Relaxed structures from a DFT study of the reaction GeH2(g) → GeH2* (addition to dangling bonds; the Ge atom bridges the two sites) at two neighbouring atoms of a step's edge (bare Si and bare Si) on otherwise H-covered Si(001)-2×1 with unrebonded SB steps

They can include metastable forms and reference structures, such as a clean host or a free molecule. Learned potentials proposed many of the starting structures, and made any amorphous part.

A slab (GeH100Si204, net moment 2 μB), relaxed in r2SCAN+rVV10 with the first 128 atoms held:
305
Lattice="15.3748 0 0 0 30.7495 0 0 0 25" pbc="T T F"
H 1.922 0.789 6
H 5.766 0.789 6
H 9.609 0.789 6
H 13.453 0.789 6
H 1.922 3.055 6
H 5.766 3.055 6
H 9.609 3.055 6
H 13.453 3.055 6
H 1.922 4.633 6
H 5.766 4.633 6
H 9.609 4.633 6
H 13.453 4.633 6
H 1.922 6.899 6
H 5.766 6.899 6
H 9.609 6.899 6
H 13.453 6.899 6
H 1.922 8.476 6
H 5.766 8.476 6
H 9.609 8.476 6
H 13.453 8.476 6
H 1.922 10.742 6
H 5.766 10.742 6
H 9.609 10.742 6
H 13.453 10.742 6
H 1.922 12.32 6
H 5.766 12.32 6
H 9.609 12.32 6
H 13.453 12.32 6
H 1.922 14.586 6
H 5.766 14.586 6
H 9.609 14.586 6
H 13.453 14.586 6
H 1.922 16.164 6
H 5.766 16.164 6
H 9.609 16.164 6
H 13.453 16.164 6
H 1.922 18.43 6
H 5.766 18.43 6
H 9.609 18.43 6
H 13.453 18.43 6
H 1.922 20.007 6
H 5.766 20.007 6
H 9.609 20.007 6
H 13.453 20.007 6
H 1.922 22.273 6
H 5.766 22.273 6
H 9.609 22.273 6
H 13.453 22.273 6
H 1.922 23.851 6
H 5.766 23.851 6
H 9.609 23.851 6
H 13.453 23.851 6
H 1.922 26.117 6
H 5.766 26.117 6
H 9.609 26.117 6
H 13.453 26.117 6
H 1.922 27.695 6
H 5.766 27.695 6
H 9.609 27.695 6
H 13.453 27.695 6
H 1.922 29.961 6
H 5.766 29.961 6
H 9.609 29.961 6
H 13.453 29.961 6
Si 1.922 1.922 6.968
Si 5.766 1.922 6.968
Si 9.609 1.922 6.968
Si 13.453 1.922 6.968
Si 1.922 5.766 6.968
Si 5.766 5.766 6.968
Si 9.609 5.766 6.968
Si 13.453 5.766 6.968
Si 1.922 9.609 6.968
Si 5.766 9.609 6.968
Si 9.609 9.609 6.968
Si 13.453 9.609 6.968
Si 1.922 13.453 6.968
Si 5.766 13.453 6.968
Si 9.609 13.453 6.968
Si 13.453 13.453 6.968
Si 1.922 17.297 6.968
Si 5.766 17.297 6.968
Si 9.609 17.297 6.968
Si 13.453 17.297 6.968
Si 1.922 21.14 6.968
Si 5.766 21.14 6.968
Si 9.609 21.14 6.968
Si 13.453 21.14 6.968
Si 1.922 24.984 6.968
Si 5.766 24.984 6.968
Si 9.609 24.984 6.968
Si 13.453 24.984 6.968
Si 1.922 28.828 6.968
Si 5.766 28.828 6.968
Si 9.609 28.828 6.968
Si 13.453 28.828 6.968
Si 0 1.922 8.327
Si 3.844 1.922 8.327
Si 7.687 1.922 8.327
Si 11.531 1.922 8.327
Si 0 5.766 8.327
Si 3.844 5.766 8.327
Si 7.687 5.766 8.327
Si 11.531 5.766 8.327
Si 0 9.609 8.327
Si 3.844 9.609 8.327
Si 7.687 9.609 8.327
Si 11.531 9.609 8.327
Si 0 13.453 8.327
Si 3.844 13.453 8.327
Si 7.687 13.453 8.327
Si 11.531 13.453 8.327
Si 0 17.297 8.327
Si 3.844 17.297 8.327
Si 7.687 17.297 8.327
Si 11.531 17.297 8.327
Si 0 21.14 8.327
Si 3.844 21.14 8.327
Si 7.687 21.14 8.327
Si 11.531 21.14 8.327
Si 0 24.984 8.327
Si 3.844 24.984 8.327
Si 7.687 24.984 8.327
Si 11.531 24.984 8.327
Si 0 28.828 8.327
Si 3.844 28.828 8.327
Si 7.687 28.828 8.327
Si 11.531 28.828 8.327
Si 0 0.002 9.624
Si 3.843 0.001 9.624
Si 7.687 0.001 9.624
Si 11.531 0.001 9.624
Si 3.84 7.685 9.622
Si 7.687 7.685 9.625
Si 11.529 7.686 9.624
Si 15.373 7.686 9.625
Si 0 3.843 9.745
Si 3.839 3.841 9.741
Si 7.688 3.842 9.743
Si 11.533 3.842 9.742
Si 3.863 11.513 9.718
Si 7.672 11.514 9.719
Si 11.542 11.513 9.72
Si 15.356 11.514 9.717
Si 3.868 15.37 9.69
Si 7.665 15.371 9.687
Si 11.552 15.37 9.689
Si 15.358 15.372 9.686
Si 3.876 19.22 9.68
Si 7.654 19.219 9.681
Si 11.568 19.22 9.68
Si 15.341 19.218 9.683
Si 3.864 23.066 9.686
Si 7.668 23.066 9.686
Si 11.553 23.066 9.685
Si 15.356 23.066 9.686
Si 3.861 26.924 9.714
Si 7.67 26.924 9.714
Si 11.549 26.924 9.713
Si 15.358 26.924 9.714
Si 1.922 0.02 10.932
Si 5.765 0.003 10.932
Si 9.609 0.019 10.932
Si 13.453 0.006 10.932
Si 1.92 7.666 10.933
Si 5.761 7.672 10.927
Si 9.609 7.665 10.934
Si 13.451 7.68 10.933
Si 9.613 19.225 10.949
Si 1.924 15.328 10.995
Si 9.608 15.33 10.994
Si 1.922 19.219 10.953
Si 1.922 23.11 10.994
Si 9.611 23.113 10.991
Si 9.61 26.996 11.049
Si 5.76 3.832 11.141
Si 9.613 3.835 11.145
Si 1.922 11.442 11.055
Si 9.605 11.44 11.068
Si 5.769 11.509 11.147
Si 13.449 11.516 11.144
Si 5.77 15.38 11.111
Si 13.456 15.387 11.101
Si 5.763 19.223 11.12
Si 13.454 19.219 11.126
Si 5.766 23.054 11.099
Si 13.454 23.053 11.098
Si 5.765 26.92 11.139
Si 13.454 26.92 11.139
Si 1.922 26.994 11.052
Si 1.92 3.842 11.152
Si 13.453 3.843 11.151
Si 1.925 13.383 12.336
Si 9.617 13.384 12.348
Si 1.923 17.287 12.268
Si 9.613 17.295 12.263
Si 1.923 21.151 12.268
Si 9.611 21.157 12.265
Si 1.923 25.055 12.334
Si 9.611 25.058 12.331
Si 1.921 1.83 12.416
Si 5.764 1.822 12.41
Si 9.61 1.828 12.415
Si 13.453 1.825 12.411
Si 5.754 5.845 12.396
Si 9.616 5.843 12.404
Si 1.919 5.854 12.415
Si 13.451 5.861 12.411
Si 1.92 9.485 12.402
Si 5.761 9.488 12.408
Si 9.602 9.479 12.414
Si 13.449 9.5 12.41
Si 1.922 28.949 12.399
Si 5.765 28.933 12.408
Si 9.609 28.949 12.399
Si 13.453 28.935 12.407
Si 5.769 13.467 12.514
Si 13.457 13.478 12.504
Si 5.764 17.303 12.517
Si 13.453 17.295 12.525
Si 5.766 21.147 12.52
Si 13.455 21.145 12.521
Si 5.766 24.958 12.495
Si 13.455 24.958 12.494
Si -0.001 1.21 13.629
Si 3.844 1.209 13.628
Si 7.686 1.21 13.627
Si 11.532 1.209 13.628
Si 7.682 6.428 13.602
Si 3.843 6.469 13.626
Si 11.529 6.472 13.629
Si 15.372 6.475 13.629
Si 7.675 8.829 13.609
Si 3.841 8.88 13.626
Si 11.528 8.886 13.63
Si 15.372 8.887 13.625
Si 0 29.548 13.624
Si 3.843 29.547 13.624
Si 7.688 29.548 13.623
Si 11.531 29.547 13.624
Si 7.798 17.354 13.744
Si 0.076 13.48 13.774
Si 3.772 13.477 13.779
Si 7.771 13.517 13.784
Si 11.464 13.541 13.751
Si 0.113 17.299 13.763
Si 3.735 17.3 13.761
Si 11.419 17.31 13.762
Si 0.112 21.141 13.761
Si 3.734 21.141 13.761
Si 7.8 21.166 13.758
Si 11.422 21.153 13.758
Si 0.072 24.958 13.768
Si 3.774 24.959 13.768
Si 7.76 24.974 13.765
Si 11.462 24.966 13.765
H 0.095 12.264 14.646
H 0.089 26.176 14.639
H 3.756 26.176 14.639
H 7.776 26.2 14.624
H 11.446 26.187 14.632
H 3.746 12.262 14.652
H 3.848 1.738 15.025
H 7.684 1.739 15.023
H 11.533 1.738 15.025
H 15.371 1.738 15.025
H 3.849 5.936 15.021
H 7.678 5.909 15.003
H 11.53 5.939 15.024
H 15.37 5.946 15.025
H 7.653 9.27 15.03
H 0.006 9.416 15.02
H 3.838 9.409 15.022
H 11.529 9.415 15.026
Si 0.72 15.39 14.999
Si 3.131 15.391 14.999
Si 10.796 15.405 15.01
Si 8.389 15.452 14.969
Si 0.719 19.221 14.98
Si 3.127 19.221 14.979
Si 10.814 19.236 14.979
Si 8.409 19.255 14.977
Si 0.717 23.051 14.996
Si 3.128 23.051 14.996
Si 8.405 23.072 14.995
Si 10.816 23.062 14.995
H 0.008 29.018 15.019
H 3.835 29.017 15.019
H 7.695 29.02 15.019
H 11.524 29.018 15.019
H 9.298 11.082 15.494
Ge 8.103 12.034 15.585
H 6.881 11.345 16.195
H 0.184 15.409 16.392
H 3.667 15.411 16.392
H 11.331 15.437 16.402
H 7.832 15.452 16.354
H 0.183 19.221 16.373
H 3.664 19.221 16.372
H 7.865 19.238 16.367
H 11.352 19.235 16.372
H 0.181 23.032 16.389
H 3.665 23.032 16.389
H 7.868 23.045 16.387
H 11.353 23.041 16.387
